Relaxed structures from a DFT study of the recoil ejection of P from the surface of bare GaP(110)

They can include metastable forms, forms that only their symmetry keeps from distorting, and reference structures, such as a clean host or a free molecule. Many lattices were held, and may come from another functional. Learned potentials proposed many of the starting structures, and made any amorphous part.

A slab (30 Ga and 30 P atoms), relaxed in r2SCAN with the first 24 atoms held:
60
Lattice="11.5331 0 0 0 10.8735 0 0 0 22.1" pbc="T T F"
P 1.923 1.507 2
P 5.767 1.509 2
P 9.61 1.507 2
P 1.922 6.945 2.001
P 5.767 6.945 2
P 9.611 6.945 2.001
Ga 0 0.376 2.609
Ga 3.845 0.375 2.609
Ga 7.688 0.375 2.609
Ga 0 5.812 2.609
Ga 3.845 5.813 2.609
Ga 7.689 5.813 2.609
Ga 1.923 2.694 4.054
Ga 5.767 2.695 4.055
Ga 9.611 2.694 4.054
P 0 4.058 4.123
P 3.844 4.06 4.124
P 7.689 4.06 4.124
Ga 1.922 8.131 4.055
Ga 5.767 8.131 4.055
Ga 9.611 8.131 4.055
P 0 9.496 4.125
P 3.844 9.496 4.125
P 7.689 9.496 4.125
Ga 3.848 0.003 6.048
Ga 7.685 0.003 6.048
Ga 3.848 5.44 6.048
Ga 7.685 5.44 6.048
P 1.922 1.379 6.052
P 5.766 1.386 6.051
P 9.61 1.379 6.052
Ga 0 5.431 6.059
P 1.922 6.815 6.052
P 5.766 6.823 6.051
P 9.611 6.815 6.052
Ga 0 10.868 6.06
Ga 1.928 2.696 8.046
Ga 5.767 2.702 8.043
Ga 9.605 2.696 8.046
P 0 4.057 7.986
P 3.845 4.067 7.98
P 7.688 4.067 7.98
Ga 1.928 8.133 8.046
Ga 5.766 8.139 8.043
Ga 9.605 8.133 8.046
P 0 9.493 7.987
P 3.845 9.503 7.98
P 7.688 9.503 7.979
Ga -0.001 0.379 9.502
Ga 3.843 0.378 9.508
Ga 7.689 0.378 9.508
Ga -0.001 5.816 9.501
Ga 3.843 5.815 9.508
Ga 7.689 5.815 9.508
P 1.921 1.51 10.108
P 5.766 1.511 10.101
P 9.611 1.51 10.109
P 1.921 6.947 10.108
P 5.766 6.948 10.102
P 9.611 6.947 10.108
